Relaxed structures: Pm-3n V3Sb(100) on Fm-3m TiN(100)

2 cells of V3Sb(100) on 5 of TiN(100), with [01-1] along [01-3]; the film is strained by −3.4% and −3.4% in the plane and +1.8% along its normal. The learned potential PET-MAD placed the film on the substrate, for up to three pairs of terminations. DFT then relaxed up to 6 Å on each side of the interface, with the rest of the substrate held and the rest of the film rigid, and the same atoms of each slab alone.

The interface (30 N, 10 Sb, 30 Ti and 30 V atoms), relaxed in r2SCAN+rVV10:
100
Lattice="2.9929 5.9858 0 -5.9858 2.9929 0 0 0 38.4" pbc="T T F"
N -5.984 2.993 7.325
N -2.991 2.993 7.325
N 0.001 2.993 7.325
N -2.991 5.985 7.325
N 0.001 5.985 7.325
Ti -1.496 1.494 7.507
Ti -4.489 4.487 7.507
Ti -1.496 4.487 7.507
Ti 1.497 4.487 7.507
Ti -1.496 7.48 7.507
N -1.497 1.495 9.488
Ti -2.995 2.991 9.508
Ti -0.002 2.991 9.508
N -4.49 4.488 9.488
N -1.497 4.488 9.488
N 1.496 4.488 9.488
Ti -2.995 5.984 9.508
Ti -0.002 5.984 9.508
Ti 2.991 5.984 9.508
N -1.497 7.481 9.488
Ti -1.499 1.496 11.588
N -2.993 2.992 11.618
N 0 2.992 11.618
Ti -4.492 4.489 11.588
Ti -1.499 4.489 11.588
Ti 1.494 4.489 11.588
N -2.993 5.984 11.618
N 0 5.985 11.618
N 2.992 5.984 11.618
Ti -1.499 7.482 11.588
Ti -0.005 0.002 13.717
N -1.499 1.493 13.721
Ti -2.987 2.984 13.713
Ti -0.009 3.001 13.713
N -4.49 4.489 13.676
N -1.497 4.491 13.721
N 1.492 4.491 13.71
Ti -2.989 5.983 13.717
Ti -0.002 5.985 13.705
N -1.494 7.48 13.71
N -2.983 2.989 15.809
N -0.011 2.996 15.809
Ti -4.49 4.489 15.759
N -2.991 5.99 15.831
N 2.99 5.981 15.831
Ti -1.498 7.482 15.85
Ti -1.499 1.482 15.865
Ti -1.495 4.503 15.864
Ti 1.497 4.489 15.85
N -0.001 5.985 15.873
Ti 0.031 2.949 17.849
Ti -3.025 3.036 17.849
N -4.49 4.489 17.792
Ti 0.013 0.04 17.898
N 1.49 4.478 17.906
Ti -3.006 5.945 17.898
N -1.49 7.492 17.906
N -1.468 1.508 18.025
N -1.525 4.477 18.026
Ti 0 5.985 18.023
V 1.4 4.133 19.827
V -1.399 7.838 19.827
V -1.296 1.852 20.02
V -1.696 4.132 20.021
Sb -4.489 4.489 20.811
Sb 0.001 5.985 21.059
V 2.631 5.664 21.198
V -2.628 6.306 21.198
V -3.79 2.255 22.259
V 0.8 3.729 22.26
Sb -1.494 2.993 23.403
V 0.432 1.143 23.468
V -3.421 4.842 23.467
V -1.092 5.622 23.538
V 1.096 6.349 23.537
Sb -2.991 7.482 23.596
V -3.709 2.25 24.749
V 0.721 3.733 24.749
V -1.128 1.896 26.006
V -1.86 4.088 26.008
Sb -4.486 4.488 26.007
V 2.63 5.584 26.008
Sb 0.003 5.985 26.007
V -2.624 6.386 26.006
V -3.739 2.244 27.253
V 0.75 3.741 27.253
Sb -1.493 2.989 28.404
Sb -2.99 7.478 28.404
V 0.42 1.134 28.556
V -3.407 4.846 28.56
V -1.077 5.623 28.556
V 1.082 6.343 28.56
V -3.74 2.248 29.783
V 0.749 3.744 29.783
V -1.176 2.022 30.844
V -1.825 3.972 30.835
V 2.665 5.468 30.835
V -2.672 6.511 30.844
Sb -4.492 4.493 31.21
Sb -0.003 5.989 31.21

The strained slab of Pm-3n V3Sb(100) alone (10 Sb and 30 V atoms), relaxed in r2SCAN+rVV10:
40
Lattice="2.9929 5.9858 0 -5.9858 2.9929 0 0 0 25.6" pbc="T T F"
V 1.677 4.047 7.048
V -1.666 7.921 7.048
Sb -4.484 4.488 7.955
Sb 0.005 5.984 7.955
V -1.168 2.023 8.339
V -1.814 3.96 8.339
V 2.608 5.656 8.455
V -2.598 6.312 8.454
V -3.713 2.25 9.39
V 0.731 3.732 9.39
V 0.447 1.144 10.682
V -3.43 4.838 10.683
V -1.049 5.632 10.682
V 1.06 6.336 10.683
Sb -1.491 2.991 10.824
Sb -2.988 7.481 10.809
V -3.746 2.239 12.001
V 0.764 3.742 12.001
V -1.125 1.895 13.243
V -1.857 4.087 13.244
Sb -4.483 4.487 13.244
V 2.632 5.583 13.244
Sb 0.006 5.984 13.244
V -2.622 6.385 13.243
V -3.736 2.243 14.49
V 0.753 3.739 14.49
Sb -1.491 2.987 15.641
Sb -2.987 7.477 15.641
V 0.423 1.133 15.793
V -3.404 4.845 15.797
V -1.074 5.622 15.793
V 1.085 6.342 15.797
V -3.737 2.247 17.02
V 0.752 3.743 17.02
V -1.173 2.021 18.081
V -1.822 3.971 18.072
V 2.667 5.467 18.072
V -2.669 6.51 18.081
Sb -4.49 4.491 18.447
Sb 0 5.988 18.447

The interface (30 N, 10 Sb, 30 Ti and 30 V atoms), relaxed in r2SCAN+rVV10:
100
Lattice="2.9929 5.9858 0 -5.9858 2.9929 0 0 0 38.4" pbc="T T F"
N -5.984 2.993 7.102
N -2.991 2.993 7.102
N 0.001 2.993 7.102
N -2.991 5.985 7.102
N 0.001 5.985 7.102
Ti -1.496 1.494 7.285
Ti -4.489 4.487 7.285
Ti -1.496 4.487 7.285
Ti 1.497 4.487 7.285
Ti -1.496 7.48 7.285
N -1.497 1.495 9.265
Ti -2.995 2.991 9.286
Ti -0.002 2.991 9.286
N -4.49 4.488 9.265
N -1.497 4.488 9.265
N 1.496 4.488 9.265
Ti -2.995 5.984 9.286
Ti -0.002 5.984 9.286
Ti 2.991 5.984 9.286
N -1.497 7.481 9.265
Ti -1.499 1.496 11.366
N -2.993 2.992 11.395
N 0 2.992 11.395
Ti -4.492 4.489 11.366
Ti -1.499 4.489 11.366
Ti 1.494 4.489 11.366
N -2.993 5.984 11.395
N 0 5.985 11.395
N 2.992 5.984 11.395
Ti -1.499 7.482 11.366
N -1.496 1.496 13.469
Ti -5.981 2.991 13.485
Ti -2.998 2.994 13.485
Ti 0.002 2.992 13.515
N -4.482 4.49 13.472
N -1.502 4.491 13.508
N 1.501 4.486 13.507
Ti -2.993 5.985 13.487
Ti -0.002 5.985 13.516
N -1.503 7.48 13.472
Ti -1.495 1.496 15.574
N -2.988 2.999 15.633
N 0.001 3.009 15.605
Ti -4.494 4.483 15.591
N 0.001 5.97 15.606
Ti -1.49 7.487 15.592
N -2.995 8.971 15.633
Ti -1.535 4.488 15.675
Ti 1.536 4.492 15.674
N -2.992 5.986 15.666
N -1.494 1.496 17.631
Ti -0.017 2.945 17.62
N -4.464 4.519 17.606
Ti 0.022 6.032 17.62
N -1.518 7.452 17.607
Ti -5.939 3.026 17.775
Ti -3.038 2.96 17.781
N -1.483 4.457 17.829
N 1.49 4.521 17.828
Ti -2.99 5.986 17.942
V -1.361 4.205 19.858
V 1.381 4.773 19.86
Sb 0.629 2.264 20.305
Sb -0.6 6.712 20.305
V -3.402 3.393 20.462
V -2.552 8.576 20.455
V -2.979 5.984 21.259
V -1.482 1.495 21.569
V 0.399 3.326 22.813
Sb -2.209 3.776 22.77
V -4.867 4.147 22.786
Sb 2.242 5.201 22.766
V -0.366 5.65 22.813
V -1.087 7.823 22.787
V -1.48 1.495 23.991
V -2.977 5.985 23.991
Sb 0.763 2.243 25.27
V -3.324 3.375 25.271
V -1.13 4.105 25.27
V 1.166 4.872 25.271
Sb -0.733 6.732 25.27
V -2.627 8.594 25.27
V -1.481 1.497 26.489
V -2.977 5.986 26.489
Sb -2.228 3.742 27.713
Sb 2.261 5.238 27.713
V 0.402 3.332 27.767
V -4.86 4.151 27.766
V -0.37 5.647 27.766
V -1.095 7.821 27.767
V -1.481 1.498 29.049
V -2.977 5.987 29.049
V -3.227 3.41 30.205
V -1.233 4.073 30.208
V 1.262 4.906 30.205
V -2.73 8.563 30.208
Sb 0.764 2.244 30.335
Sb -0.733 6.733 30.335
V -1.485 1.505 31.337
V -2.982 5.994 31.337

The strained slab of Pm-3n V3Sb(100) alone (10 Sb and 30 V atoms), relaxed in r2SCAN+rVV10:
40
Lattice="2.9929 5.9858 0 -5.9858 2.9929 0 0 0 25.6" pbc="T T F"
Sb 0.784 2.247 7.066
Sb -0.713 6.737 7.067
V -3.135 3.435 7.496
V -1.283 4.052 7.496
V 1.208 4.883 7.582
V -2.634 8.59 7.583
V -1.448 1.463 8.52
V -2.97 6.027 8.52
V 0.425 3.314 9.802
V -4.845 4.174 9.803
V -0.36 5.669 9.803
V -1.067 7.805 9.803
Sb -2.21 3.744 9.959
Sb 2.28 5.24 9.959
V -1.46 1.493 11.116
V -2.961 5.995 11.116
Sb 0.782 2.247 12.371
V -3.305 3.38 12.372
V -1.112 4.109 12.371
V 1.184 4.876 12.372
Sb -0.715 6.737 12.371
V -2.609 8.599 12.371
V -1.462 1.501 13.59
V -2.959 5.99 13.59
Sb -2.21 3.746 14.814
Sb 2.28 5.242 14.814
V 0.42 3.336 14.868
V -4.841 4.155 14.868
V -0.352 5.652 14.868
V -1.076 7.826 14.868
V -1.463 1.502 16.15
V -2.959 5.992 16.15
V -3.209 3.414 17.306
V -1.215 4.077 17.309
V 1.281 4.91 17.306
V -2.711 8.567 17.309
Sb 0.782 2.248 17.436
Sb -0.714 6.738 17.436
V -1.467 1.509 18.438
V -2.963 5.999 18.438
